Relaxed structures from a DFT study of an adlayer of (CH3)3CN on Al-terminated Al3Ta(110)

They can include metastable forms and reference structures, such as a clean host or a free molecule. Learned potentials proposed many of the starting structures, and made any amorphous part.

A slab (Al88C4H9NTa24), relaxed in rev-vdW-DF2 with the first 64 atoms held:
126
Lattice="13.8361 0 0 -3.2695 13.4442 0 0 0 27.5" pbc="T T F"
Al 2.39 0.84 6
Al 9.308 0.84 6
Al 0.252 2.521 6
Al 7.17 2.521 6
Al 5.032 4.201 6
Al 11.95 4.201 6
Al 2.893 5.882 6
Al 9.811 5.882 6
Al 0.755 7.562 6
Al 7.673 7.562 6
Al -1.383 9.243 6
Al 5.535 9.243 6
Al 3.397 10.923 6
Al 10.315 10.923 6
Al 1.259 12.604 6
Al 8.177 12.604 6
Al 0 0 7.36
Ta 6.918 0 7.36
Al 4.78 1.681 7.36
Ta 11.698 1.681 7.36
Ta 2.642 3.361 7.36
Al 9.56 3.361 7.36
Al 0.503 5.042 7.36
Ta 7.421 5.042 7.36
Ta -1.635 6.722 7.36
Al 5.283 6.722 7.36
Ta 3.145 8.403 7.36
Al 10.063 8.403 7.36
Al 1.007 10.083 7.36
Ta 7.925 10.083 7.36
Ta -1.131 11.764 7.36
Al 5.787 11.764 7.36
Al 2.39 0.84 8.72
Al 9.308 0.84 8.72
Al 0.252 2.521 8.72
Al 7.17 2.521 8.72
Al 5.032 4.201 8.72
Al 11.95 4.201 8.72
Al 2.893 5.882 8.72
Al 9.811 5.882 8.72
Al 0.755 7.562 8.72
Al 7.673 7.562 8.72
Al -1.383 9.243 8.72
Al 5.535 9.243 8.72
Al 3.397 10.923 8.72
Al 10.315 10.923 8.72
Al 1.259 12.604 8.72
Al 8.177 12.604 8.72
Ta 0 0 10.079
Al 6.918 0 10.079
Ta 4.78 1.681 10.079
Al 11.698 1.681 10.079
Al 2.642 3.361 10.079
Ta 9.56 3.361 10.079
Ta 0.503 5.042 10.079
Al 7.421 5.042 10.079
Al -1.635 6.722 10.079
Ta 5.283 6.722 10.079
Al 3.145 8.403 10.079
Ta 10.063 8.403 10.079
Ta 1.007 10.083 10.079
Al 7.925 10.083 10.079
Al -1.131 11.764 10.079
Ta 5.787 11.764 10.079
Al 2.388 0.836 11.411
Al 9.32 0.842 11.442
Al 0.244 2.513 11.407
Al 7.172 2.516 11.412
Al 5.031 4.2 11.411
Al 11.943 4.191 11.409
Al 2.893 5.882 11.412
Al 9.808 5.879 11.411
Al 0.755 7.563 11.412
Al 7.675 7.564 11.41
Al -1.384 9.242 11.411
Al 5.535 9.24 11.41
Al 3.394 10.922 11.41
Al 10.31 10.925 11.414
Al 1.259 12.606 11.41
Al 8.176 12.616 11.443
Ta 2.633 3.359 12.788
Ta 7.41 5.058 12.783
Ta 12.202 6.713 12.788
Ta 3.149 8.407 12.799
Ta 7.924 10.075 12.783
Ta -1.112 11.757 12.783
Ta 3.642 13.441 12.784
Ta 11.683 1.663 12.893
Al 5.773 11.746 12.934
Al 4.773 1.68 12.998
Al 9.532 3.369 12.989
Al 0.503 5.041 12.998
Al 5.281 6.727 13.007
Al 10.064 8.396 12.998
Al 1.012 10.082 13.007
Al -3.255 13.42 12.989
Al 2.394 0.831 14.049
Al 0.262 2.52 14.038
Al 5.017 4.207 14.048
Al 11.947 4.211 14.041
Al 2.887 5.88 14.05
Al 9.802 5.884 14.05
Al 0.755 7.556 14.05
Al 7.671 7.569 14.046
Al -1.374 9.23 14.048
Al 1.266 12.603 14.046
Al 9.174 0.87 14.082
Al 7.13 2.559 14.051
Al 5.54 9.243 14.058
Al 3.396 10.928 14.058
Al 10.362 10.895 14.053
Al 8.24 12.479 14.082
N 10.832 0.577 14.901
H 13.062 1.573 16.323
H 10.961 2.991 16.279
C 11.018 0.812 16.373
H 9.688 13.241 16.44
H 9.369 2.239 16.555
C 12.495 0.742 16.772
C 10.444 2.167 16.795
H 7.39 12.148 16.846
H 5.916 13.152 16.833
C 6.984 13.14 17.109
H 12.603 0.81 17.865
H 10.56 2.316 17.88
H 7.06 13.264 18.2

A slab (Al88C4H9NTa24), relaxed in rev-vdW-DF2 with the first 64 atoms held:
126
Lattice="13.8361 0 0 -3.2695 13.4442 0 0 0 27.5" pbc="T T F"
Al 2.39 0.84 6
Al 9.308 0.84 6
Al 0.252 2.521 6
Al 7.17 2.521 6
Al 5.032 4.201 6
Al 11.95 4.201 6
Al 2.893 5.882 6
Al 9.811 5.882 6
Al 0.755 7.562 6
Al 7.673 7.562 6
Al -1.383 9.243 6
Al 5.535 9.243 6
Al 3.397 10.923 6
Al 10.315 10.923 6
Al 1.259 12.604 6
Al 8.177 12.604 6
Al 0 0 7.36
Ta 6.918 0 7.36
Al 4.78 1.681 7.36
Ta 11.698 1.681 7.36
Ta 2.642 3.361 7.36
Al 9.56 3.361 7.36
Al 0.503 5.042 7.36
Ta 7.421 5.042 7.36
Ta -1.635 6.722 7.36
Al 5.283 6.722 7.36
Ta 3.145 8.403 7.36
Al 10.063 8.403 7.36
Al 1.007 10.083 7.36
Ta 7.925 10.083 7.36
Ta -1.131 11.764 7.36
Al 5.787 11.764 7.36
Al 2.39 0.84 8.72
Al 9.308 0.84 8.72
Al 0.252 2.521 8.72
Al 7.17 2.521 8.72
Al 5.032 4.201 8.72
Al 11.95 4.201 8.72
Al 2.893 5.882 8.72
Al 9.811 5.882 8.72
Al 0.755 7.562 8.72
Al 7.673 7.562 8.72
Al -1.383 9.243 8.72
Al 5.535 9.243 8.72
Al 3.397 10.923 8.72
Al 10.315 10.923 8.72
Al 1.259 12.604 8.72
Al 8.177 12.604 8.72
Ta 0 0 10.079
Al 6.918 0 10.079
Ta 4.78 1.681 10.079
Al 11.698 1.681 10.079
Al 2.642 3.361 10.079
Ta 9.56 3.361 10.079
Ta 0.503 5.042 10.079
Al 7.421 5.042 10.079
Al -1.635 6.722 10.079
Ta 5.283 6.722 10.079
Al 3.145 8.403 10.079
Ta 10.063 8.403 10.079
Ta 1.007 10.083 10.079
Al 7.925 10.083 10.079
Al -1.131 11.764 10.079
Ta 5.787 11.764 10.079
Al 2.389 0.839 11.411
Al 9.308 0.838 11.41
Al 0.246 2.522 11.412
Al 7.167 2.52 11.41
Al 5.032 4.203 11.41
Al 11.949 4.214 11.442
Al 2.891 5.878 11.411
Al 9.823 5.884 11.442
Al 0.747 7.554 11.409
Al 7.676 7.558 11.413
Al -1.389 9.233 11.407
Al 5.534 9.242 11.411
Al 3.397 10.924 11.412
Al 10.312 10.92 11.411
Al 1.259 12.604 11.412
Al 8.178 12.605 11.41
Ta 6.922 0.005 12.799
Ta 11.697 1.673 12.784
Ta 2.66 3.354 12.783
Ta 7.414 5.038 12.783
Ta 3.136 8.401 12.788
Ta 7.914 10.1 12.783
Ta -1.131 11.755 12.788
Al 9.545 3.344 12.934
Ta 12.188 6.704 12.893
Al 4.785 1.679 13.007
Al 0.518 5.017 12.989
Al 5.277 6.722 12.998
Al 10.036 8.411 12.989
Al 1.007 10.083 12.998
Al 5.784 11.769 13.007
Al -3.269 13.437 12.998
Al 2.399 0.827 14.048
Al 5.039 4.201 14.046
Al 2.898 5.873 14.05
Al 0.765 7.562 14.041
Al 5.52 9.248 14.048
Al -1.386 9.253 14.038
Al 3.39 10.922 14.05
Al 10.305 10.926 14.049
Al 1.259 12.597 14.05
Al 8.174 12.611 14.046
Al 9.313 0.84 14.058
Al 0.299 2.491 14.051
Al 7.168 2.526 14.058
Al 12.011 4.078 14.082
Al 9.675 5.914 14.082
Al 7.634 7.601 14.053
N 11.333 5.62 14.9
H -0.196 6.348 16.285
H 11.744 8.027 16.316
C 11.516 5.858 16.372
H 10.05 7.483 16.445
H -0.528 4.616 16.547
H 10.902 3.809 16.836
H 9.563 4.986 16.842
C -0.866 5.637 16.795
C 11.083 7.272 16.771
C 10.624 4.841 17.108
H -0.751 5.778 17.88
H 11.129 7.396 17.864
H 10.721 4.947 18.199

A slab (Al88Ta24), relaxed in rev-vdW-DF2 with the first 64 atoms held:
112
Lattice="13.8361 0 0 -3.2695 13.4442 0 0 0 22.5" pbc="T T F"
Al 2.39 0.84 6
Al 9.308 0.84 6
Al 0.252 2.521 6
Al 7.17 2.521 6
Al 5.032 4.201 6
Al 11.95 4.201 6
Al 2.893 5.882 6
Al 9.811 5.882 6
Al 0.755 7.562 6
Al 7.673 7.562 6
Al -1.383 9.243 6
Al 5.535 9.243 6
Al 3.397 10.923 6
Al 10.315 10.923 6
Al 1.259 12.604 6
Al 8.177 12.604 6
Al 0 0 7.36
Ta 6.918 0 7.36
Al 4.78 1.681 7.36
Ta 11.698 1.681 7.36
Ta 2.642 3.361 7.36
Al 9.56 3.361 7.36
Al 0.503 5.042 7.36
Ta 7.421 5.042 7.36
Ta -1.635 6.722 7.36
Al 5.283 6.722 7.36
Ta 3.145 8.403 7.36
Al 10.063 8.403 7.36
Al 1.007 10.083 7.36
Ta 7.925 10.083 7.36
Ta -1.131 11.764 7.36
Al 5.787 11.764 7.36
Al 2.39 0.84 8.72
Al 9.308 0.84 8.72
Al 0.252 2.521 8.72
Al 7.17 2.521 8.72
Al 5.032 4.201 8.72
Al 11.95 4.201 8.72
Al 2.893 5.882 8.72
Al 9.811 5.882 8.72
Al 0.755 7.562 8.72
Al 7.673 7.562 8.72
Al -1.383 9.243 8.72
Al 5.535 9.243 8.72
Al 3.397 10.923 8.72
Al 10.315 10.923 8.72
Al 1.259 12.604 8.72
Al 8.177 12.604 8.72
Ta 0 0 10.079
Al 6.918 0 10.079
Ta 4.78 1.681 10.079
Al 11.698 1.681 10.079
Al 2.642 3.361 10.079
Ta 9.56 3.361 10.079
Ta 0.503 5.042 10.079
Al 7.421 5.042 10.079
Al -1.635 6.722 10.079
Ta 5.283 6.722 10.079
Al 3.145 8.403 10.079
Ta 10.063 8.403 10.079
Ta 1.007 10.083 10.079
Al 7.925 10.083 10.079
Al -1.131 11.764 10.079
Ta 5.787 11.764 10.079
Al 2.39 0.84 11.412
Al 9.308 0.841 11.412
Al 0.252 2.521 11.412
Al 7.17 2.521 11.412
Al 5.031 4.201 11.412
Al 11.95 4.202 11.412
Al 2.893 5.882 11.412
Al 9.811 5.882 11.412
Al 0.755 7.563 11.412
Al 7.673 7.562 11.412
Al -1.383 9.243 11.412
Al 5.535 9.243 11.412
Al 3.397 10.924 11.412
Al 10.314 10.923 11.412
Al 1.258 12.604 11.412
Al 8.176 12.604 11.412
Ta 6.918 0.001 12.793
Ta 11.698 1.68 12.794
Ta 2.642 3.361 12.793
Ta 7.421 5.042 12.793
Ta -1.634 6.723 12.793
Ta 3.146 8.404 12.793
Ta 7.925 10.083 12.793
Ta -1.132 11.763 12.793
Al 0 -0.001 13.003
Al 4.779 1.68 13.003
Al 9.56 3.362 13.003
Al 0.504 5.043 13.002
Al 5.284 6.723 13.003
Al 10.063 8.402 13.002
Al 1.008 10.084 13.002
Al 5.787 11.764 13.003
Al 2.39 0.839 14.051
Al 9.308 0.84 14.051
Al 0.252 2.521 14.05
Al 7.17 2.521 14.051
Al 5.032 4.202 14.051
Al 11.95 4.202 14.051
Al 2.894 5.883 14.051
Al 9.811 5.882 14.051
Al 0.757 7.564 14.051
Al 7.673 7.562 14.051
Al -1.382 9.243 14.051
Al 5.535 9.243 14.051
Al 3.397 10.924 14.052
Al 10.315 10.923 14.051
Al 1.259 12.604 14.051
Al 8.176 12.604 14.051

A slab (Al88C8H18N2Ta24), relaxed in rev-vdW-DF2 with the first 64 atoms held:
140
Lattice="13.8361 0 0 -3.2695 13.4442 0 0 0 27.5" pbc="T T F"
Al 2.39 0.84 6
Al 9.308 0.84 6
Al 0.252 2.521 6
Al 7.17 2.521 6
Al 5.032 4.201 6
Al 11.95 4.201 6
Al 2.893 5.882 6
Al 9.811 5.882 6
Al 0.755 7.562 6
Al 7.673 7.562 6
Al -1.383 9.243 6
Al 5.535 9.243 6
Al 3.397 10.923 6
Al 10.315 10.923 6
Al 1.259 12.604 6
Al 8.177 12.604 6
Al 0 0 7.36
Ta 6.918 0 7.36
Al 4.78 1.681 7.36
Ta 11.698 1.681 7.36
Ta 2.642 3.361 7.36
Al 9.56 3.361 7.36
Al 0.503 5.042 7.36
Ta 7.421 5.042 7.36
Ta -1.635 6.722 7.36
Al 5.283 6.722 7.36
Ta 3.145 8.403 7.36
Al 10.063 8.403 7.36
Al 1.007 10.083 7.36
Ta 7.925 10.083 7.36
Ta -1.131 11.764 7.36
Al 5.787 11.764 7.36
Al 2.39 0.84 8.72
Al 9.308 0.84 8.72
Al 0.252 2.521 8.72
Al 7.17 2.521 8.72
Al 5.032 4.201 8.72
Al 11.95 4.201 8.72
Al 2.893 5.882 8.72
Al 9.811 5.882 8.72
Al 0.755 7.562 8.72
Al 7.673 7.562 8.72
Al -1.383 9.243 8.72
Al 5.535 9.243 8.72
Al 3.397 10.923 8.72
Al 10.315 10.923 8.72
Al 1.259 12.604 8.72
Al 8.177 12.604 8.72
Ta 0 0 10.079
Al 6.918 0 10.079
Ta 4.78 1.681 10.079
Al 11.698 1.681 10.079
Al 2.642 3.361 10.079
Ta 9.56 3.361 10.079
Ta 0.503 5.042 10.079
Al 7.421 5.042 10.079
Al -1.635 6.722 10.079
Ta 5.283 6.722 10.079
Al 3.145 8.403 10.079
Ta 10.063 8.403 10.079
Ta 1.007 10.083 10.079
Al 7.925 10.083 10.079
Al -1.131 11.764 10.079
Ta 5.787 11.764 10.079
Al 2.387 0.846 11.411
Al 9.312 0.845 11.404
Al 0.24 2.519 11.443
Al 7.173 2.526 11.409
Al 5.029 4.197 11.409
Al 11.95 4.187 11.441
Al 2.893 5.882 11.408
Al 9.811 5.882 11.414
Al 0.757 7.567 11.409
Al 7.673 7.576 11.441
Al -1.386 9.237 11.409
Al 5.547 9.245 11.443
Al 3.4 10.918 11.411
Al 10.311 10.918 11.404
Al 1.259 12.604 11.409
Al 8.177 12.604 11.402
Ta 6.915 0.019 12.778
Ta 2.651 3.368 12.788
Ta 7.402 5.042 12.775
Ta -1.615 6.722 12.775
Ta 3.136 8.396 12.788
Ta -1.129 11.745 12.778
Ta 11.711 1.689 12.887
Al 0.522 5.056 12.941
Al 5.265 6.708 12.941
Ta 7.912 10.075 12.887
Al 4.783 1.688 13.002
Al 9.547 3.381 12.986
Al 10.075 8.383 12.986
Al 1.003 10.076 13.003
Al 5.759 11.77 12.982
Al -3.242 13.438 12.982
Al 2.421 0.801 14.049
Al 9.286 0.844 14.033
Al 7.162 2.539 14.044
Al -1.375 9.225 14.044
Al 10.337 10.92 14.034
Al 3.365 10.963 14.049
Al 1.258 12.604 14.043
Al 8.176 12.604 14.025
Al 0.385 2.485 14.082
Al 5.026 4.204 14.054
Al 11.902 4.311 14.081
Al 2.893 5.882 14.065
Al 9.811 5.882 14.054
Al 7.721 7.453 14.081
Al 0.76 7.56 14.054
Al 5.401 9.279 14.082
N 12.56 2.764 14.902
N 7.062 8.999 14.902
H 12.355 0.34 16.27
H 10.305 1.815 16.31
H 9.327 9.923 16.305
H 7.295 11.424 16.275
C 12.368 2.519 16.371
C 7.254 9.245 16.371
H 0.139 1.039 16.527
H 10.459 3.585 16.457
H 9.151 8.156 16.468
H 5.665 10.744 16.516
C 12.906 1.145 16.783
C 10.895 2.622 16.773
H 0.395 3.566 16.846
H 5.38 8.22 16.848
C 8.727 9.127 16.775
C 6.73 10.624 16.781
H -1.049 4.611 16.858
H 6.812 7.157 16.857
C -0.673 3.607 17.118
C 6.448 8.165 17.118
H 12.799 0.996 17.868
H 10.786 2.537 17.865
H 8.836 9.22 17.866
H 6.83 10.77 17.867
H -0.757 3.479 18.208
H 6.535 8.291 18.208

A slab (Al88C8H18N2Ta24), relaxed in rev-vdW-DF2 with the first 64 atoms held:
140
Lattice="13.8361 0 0 -3.2695 13.4442 0 0 0 27.5" pbc="T T F"
Al 2.39 0.84 6
Al 9.308 0.84 6
Al 0.252 2.521 6
Al 7.17 2.521 6
Al 5.032 4.201 6
Al 11.95 4.201 6
Al 2.893 5.882 6
Al 9.811 5.882 6
Al 0.755 7.562 6
Al 7.673 7.562 6
Al -1.383 9.243 6
Al 5.535 9.243 6
Al 3.397 10.923 6
Al 10.315 10.923 6
Al 1.259 12.604 6
Al 8.177 12.604 6
Al 0 0 7.36
Ta 6.918 0 7.36
Al 4.78 1.681 7.36
Ta 11.698 1.681 7.36
Ta 2.642 3.361 7.36
Al 9.56 3.361 7.36
Al 0.503 5.042 7.36
Ta 7.421 5.042 7.36
Ta -1.635 6.722 7.36
Al 5.283 6.722 7.36
Ta 3.145 8.403 7.36
Al 10.063 8.403 7.36
Al 1.007 10.083 7.36
Ta 7.925 10.083 7.36
Ta -1.131 11.764 7.36
Al 5.787 11.764 7.36
Al 2.39 0.84 8.72
Al 9.308 0.84 8.72
Al 0.252 2.521 8.72
Al 7.17 2.521 8.72
Al 5.032 4.201 8.72
Al 11.95 4.201 8.72
Al 2.893 5.882 8.72
Al 9.811 5.882 8.72
Al 0.755 7.562 8.72
Al 7.673 7.562 8.72
Al -1.383 9.243 8.72
Al 5.535 9.243 8.72
Al 3.397 10.923 8.72
Al 10.315 10.923 8.72
Al 1.259 12.604 8.72
Al 8.177 12.604 8.72
Ta 0 0 10.079
Al 6.918 0 10.079
Ta 4.78 1.681 10.079
Al 11.698 1.681 10.079
Al 2.642 3.361 10.079
Ta 9.56 3.361 10.079
Ta 0.503 5.042 10.079
Al 7.421 5.042 10.079
Al -1.635 6.722 10.079
Ta 5.283 6.722 10.079
Al 3.145 8.403 10.079
Ta 10.063 8.403 10.079
Ta 1.007 10.083 10.079
Al 7.925 10.083 10.079
Al -1.131 11.764 10.079
Ta 5.787 11.764 10.079
Al 9.314 0.841 11.411
Al 2.391 0.854 11.441
Al 0.265 2.525 11.441
Al 7.169 2.518 11.409
Al 5.024 4.194 11.405
Al 11.95 4.195 11.411
Al 2.888 5.872 11.406
Al 9.814 5.883 11.409
Al 0.753 7.561 11.409
Al 7.679 7.572 11.406
Al -1.384 9.249 11.411
Al 5.543 9.25 11.405
Al 3.398 10.926 11.409
Al 10.302 10.919 11.44
Al 1.252 12.603 11.412
Al 8.175 12.59 11.441
Ta 6.918 0 12.774
Ta 11.694 1.684 12.778
Ta 7.413 5.048 12.783
Ta -1.635 6.722 12.775
Ta 3.153 8.396 12.783
Ta -1.127 11.76 12.777
Al 0 0 12.882
Ta 2.628 3.344 12.89
Ta 7.939 10.1 12.89
Al 4.79 1.661 12.991
Al 9.552 3.366 12.995
Al 0.482 5.047 12.991
Al 5.283 6.722 12.989
Al 10.085 8.397 12.991
Al 1.014 10.078 12.995
Al 5.777 11.783 12.991
Al 9.268 0.867 14.049
Al 7.166 2.525 14.047
Al 5.043 4.208 14.034
Al 11.913 4.233 14.047
Al 2.898 5.894 14.037
Al 9.806 5.884 14.048
Al 7.669 7.55 14.036
Al 0.761 7.559 14.048
Al -1.346 9.21 14.047
Al 5.524 9.236 14.034
Al 3.401 10.919 14.047
Al 1.299 12.577 14.049
Al 2.453 0.716 14.088
Al 0.118 2.551 14.089
Al 10.45 10.892 14.088
Al 8.114 12.728 14.089
N 1.775 2.256 14.909
N 8.792 11.186 14.909
H 4.038 3.226 16.297
H 1.973 4.691 16.269
H 8.545 8.751 16.275
H 6.516 10.264 16.291
C 1.978 2.511 16.375
C 8.592 10.93 16.375
H 3.895 1.455 16.45
H 0.362 3.978 16.537
H 10.177 9.427 16.512
H 6.7 12.028 16.473
C 3.456 2.417 16.766
C 1.433 3.882 16.786
C 9.113 9.548 16.78
C 7.118 11.05 16.772
H 1.579 0.421 16.874
H 0.128 1.458 16.869
H 10.464 11.943 16.868
H 9.036 13.011 16.874
C 1.198 1.423 17.133
C 9.396 12.001 17.133
H 3.572 2.505 17.857
H 1.546 4.035 17.87
H 9.015 9.4 17.866
H 7.002 10.948 17.862
H 1.29 1.555 18.222
H 9.302 11.871 18.222

A slab (Al88C8H18N2Ta24), relaxed in rev-vdW-DF2 with the first 64 atoms held:
140
Lattice="13.8361 0 0 -3.2695 13.4442 0 0 0 27.5" pbc="T T F"
Al 2.39 0.84 6
Al 9.308 0.84 6
Al 0.252 2.521 6
Al 7.17 2.521 6
Al 5.032 4.201 6
Al 11.95 4.201 6
Al 2.893 5.882 6
Al 9.811 5.882 6
Al 0.755 7.562 6
Al 7.673 7.562 6
Al -1.383 9.243 6
Al 5.535 9.243 6
Al 3.397 10.923 6
Al 10.315 10.923 6
Al 1.259 12.604 6
Al 8.177 12.604 6
Al 0 0 7.36
Ta 6.918 0 7.36
Al 4.78 1.681 7.36
Ta 11.698 1.681 7.36
Ta 2.642 3.361 7.36
Al 9.56 3.361 7.36
Al 0.503 5.042 7.36
Ta 7.421 5.042 7.36
Ta -1.635 6.722 7.36
Al 5.283 6.722 7.36
Ta 3.145 8.403 7.36
Al 10.063 8.403 7.36
Al 1.007 10.083 7.36
Ta 7.925 10.083 7.36
Ta -1.131 11.764 7.36
Al 5.787 11.764 7.36
Al 2.39 0.84 8.72
Al 9.308 0.84 8.72
Al 0.252 2.521 8.72
Al 7.17 2.521 8.72
Al 5.032 4.201 8.72
Al 11.95 4.201 8.72
Al 2.893 5.882 8.72
Al 9.811 5.882 8.72
Al 0.755 7.562 8.72
Al 7.673 7.562 8.72
Al -1.383 9.243 8.72
Al 5.535 9.243 8.72
Al 3.397 10.923 8.72
Al 10.315 10.923 8.72
Al 1.259 12.604 8.72
Al 8.177 12.604 8.72
Ta 0 0 10.079
Al 6.918 0 10.079
Ta 4.78 1.681 10.079
Al 11.698 1.681 10.079
Al 2.642 3.361 10.079
Ta 9.56 3.361 10.079
Ta 0.503 5.042 10.079
Al 7.421 5.042 10.079
Al -1.635 6.722 10.079
Ta 5.283 6.722 10.079
Al 3.145 8.403 10.079
Ta 10.063 8.403 10.079
Ta 1.007 10.083 10.079
Al 7.925 10.083 10.079
Al -1.131 11.764 10.079
Ta 5.787 11.764 10.079
Al 2.388 0.841 11.41
Al 9.304 0.845 11.408
Al 0.253 2.523 11.41
Al 7.168 2.534 11.43
Al 5.048 4.208 11.446
Al 11.948 4.197 11.41
Al 2.903 5.888 11.414
Al 9.803 5.874 11.408
Al 0.763 7.57 11.408
Al 7.663 7.556 11.414
Al -1.381 9.247 11.41
Al 5.519 9.237 11.446
Al 3.399 10.91 11.43
Al 10.314 10.921 11.41
Al 1.262 12.599 11.408
Al 8.179 12.603 11.41
Ta 6.918 0 12.76
Ta 11.716 1.67 12.786
Ta 2.637 3.37 12.784
Ta -1.635 6.722 12.785
Ta 7.93 10.075 12.784
Ta -1.15 11.774 12.786
Al 4.763 1.668 12.926
Ta 7.421 5.003 12.887
Ta 3.146 8.441 12.887
Al 5.804 11.776 12.926
Al 0 0 13.012
Al 9.581 3.33 12.988
Al 0.498 5.043 12.994
Al 5.283 6.722 12.985
Al 10.069 8.402 12.994
Al 0.985 10.114 12.988
Al 7.239 2.37 14.05
Al 0.261 2.527 14.045
Al 11.961 4.193 14.049
Al 9.836 5.874 14.038
Al 0.731 7.57 14.039
Al -1.395 9.251 14.049
Al 10.306 10.917 14.045
Al 9.356 0.803 14.055
Al 2.381 0.857 14.058
Al 4.916 4.222 14.096
Al 2.856 5.908 14.052
Al 7.71 7.536 14.052
Al 5.651 9.222 14.096
Al 3.328 11.074 14.05
Al 1.211 12.641 14.055
Al 8.186 12.587 14.058
N 6.574 3.89 14.903
N 3.993 9.555 14.903
H 8.873 4.757 16.295
H 1.692 8.696 16.295
H 8.733 2.981 16.359
C 6.814 4.042 16.378
H 6.796 6.211 16.352
H 3.764 7.233 16.352
C 3.754 9.402 16.378
H 1.839 10.471 16.363
C 8.299 3.925 16.732
H 5.205 5.47 16.672
H 5.358 7.968 16.67
C 2.27 9.524 16.733
H 6.417 1.922 16.766
H 4.969 2.96 16.838
H 5.604 10.476 16.839
H 4.16 11.52 16.766
C 6.285 5.384 16.871
C 4.279 8.058 16.87
C 6.043 2.91 17.084
C 4.53 10.53 17.084
H 8.435 3.953 17.823
H 2.134 9.494 17.825
H 6.444 5.502 17.954
H 4.121 7.941 17.953
H 6.153 2.983 18.177
H 4.42 10.458 18.177

A slab (Al88C8H18N2Ta24), relaxed in rev-vdW-DF2 with the first 64 atoms held:
140
Lattice="13.8361 0 0 -3.2695 13.4442 0 0 0 27.5" pbc="T T F"
Al 2.39 0.84 6
Al 9.308 0.84 6
Al 0.252 2.521 6
Al 7.17 2.521 6
Al 5.032 4.201 6
Al 11.95 4.201 6
Al 2.893 5.882 6
Al 9.811 5.882 6
Al 0.755 7.562 6
Al 7.673 7.562 6
Al -1.383 9.243 6
Al 5.535 9.243 6
Al 3.397 10.923 6
Al 10.315 10.923 6
Al 1.259 12.604 6
Al 8.177 12.604 6
Al 0 0 7.36
Ta 6.918 0 7.36
Al 4.78 1.681 7.36
Ta 11.698 1.681 7.36
Ta 2.642 3.361 7.36
Al 9.56 3.361 7.36
Al 0.503 5.042 7.36
Ta 7.421 5.042 7.36
Ta -1.635 6.722 7.36
Al 5.283 6.722 7.36
Ta 3.145 8.403 7.36
Al 10.063 8.403 7.36
Al 1.007 10.083 7.36
Ta 7.925 10.083 7.36
Ta -1.131 11.764 7.36
Al 5.787 11.764 7.36
Al 2.39 0.84 8.72
Al 9.308 0.84 8.72
Al 0.252 2.521 8.72
Al 7.17 2.521 8.72
Al 5.032 4.201 8.72
Al 11.95 4.201 8.72
Al 2.893 5.882 8.72
Al 9.811 5.882 8.72
Al 0.755 7.562 8.72
Al 7.673 7.562 8.72
Al -1.383 9.243 8.72
Al 5.535 9.243 8.72
Al 3.397 10.923 8.72
Al 10.315 10.923 8.72
Al 1.259 12.604 8.72
Al 8.177 12.604 8.72
Ta 0 0 10.079
Al 6.918 0 10.079
Ta 4.78 1.681 10.079
Al 11.698 1.681 10.079
Al 2.642 3.361 10.079
Ta 9.56 3.361 10.079
Ta 0.503 5.042 10.079
Al 7.421 5.042 10.079
Al -1.635 6.722 10.079
Ta 5.283 6.722 10.079
Al 3.145 8.403 10.079
Ta 10.063 8.403 10.079
Ta 1.007 10.083 10.079
Al 7.925 10.083 10.079
Al -1.131 11.764 10.079
Ta 5.787 11.764 10.079
Al 2.39 0.838 11.409
Al 9.32 0.843 11.441
Al 0.243 2.51 11.406
Al 7.172 2.515 11.411
Al 5.025 4.202 11.412
Al 11.941 4.19 11.407
Al 2.893 5.894 11.442
Al 9.809 5.881 11.409
Al 0.767 7.565 11.441
Al 7.673 7.56 11.409
Al -1.381 9.237 11.411
Al 5.526 9.232 11.406
Al 3.389 10.912 11.407
Al 10.309 10.924 11.412
Al 1.256 12.603 11.409
Al 8.176 12.616 11.442
Ta 2.632 3.352 12.779
Ta 7.429 5.051 12.774
Ta 12.195 6.711 12.779
Ta 7.915 10.074 12.779
Ta -1.124 11.773 12.774
Ta 3.642 13.433 12.779
Ta 11.686 1.666 12.898
Al 0.491 5.025 12.928
Ta 3.133 8.388 12.898
Al 5.774 11.747 12.928
Al 4.773 1.673 12.992
Al 9.54 3.368 12.995
Al 5.294 6.704 12.994
Al 10.057 8.395 12.992
Al 0.987 10.09 12.994
Al -3.259 13.426 12.994
Al 2.392 0.839 14.045
Al 0.267 2.522 14.047
Al 7.141 2.545 14.049
Al 11.948 4.217 14.049
Al 9.81 5.883 14.046
Al 7.675 7.561 14.045
Al 5.551 9.245 14.047
Al -1.412 9.267 14.049
Al 3.395 10.939 14.049
Al 1.257 12.605 14.046
Al 9.175 0.864 14.08
Al 5.062 4.18 14.05
Al 2.948 5.758 14.08
Al 0.622 7.586 14.08
Al 10.345 10.902 14.05
Al 8.231 12.48 14.08
N 10.829 0.575 14.908
N 2.276 7.296 14.908
H 13.086 1.49 16.315
H 11.048 2.99 16.297
H 4.528 8.227 16.317
H 2.477 9.712 16.294
C 11.014 0.81 16.379
C 2.461 7.532 16.379
H 9.419 2.302 16.527
H 4.367 6.458 16.471
H 0.856 9.011 16.534
H 9.642 13.167 16.477
C 12.486 0.694 16.784
C 10.484 2.185 16.795
H 2.038 5.436 16.85
H 0.596 6.485 16.842
C 3.934 7.424 16.783
C 1.923 8.903 16.796
H 7.307 12.162 16.849
H 5.872 13.221 16.843
C 1.664 6.439 17.115
C 6.94 13.167 17.115
H 12.595 0.784 17.876
H 10.578 2.324 17.882
H 4.043 7.511 17.875
H 2.022 9.045 17.883
H 1.746 6.56 18.206
H 7.024 13.286 18.207
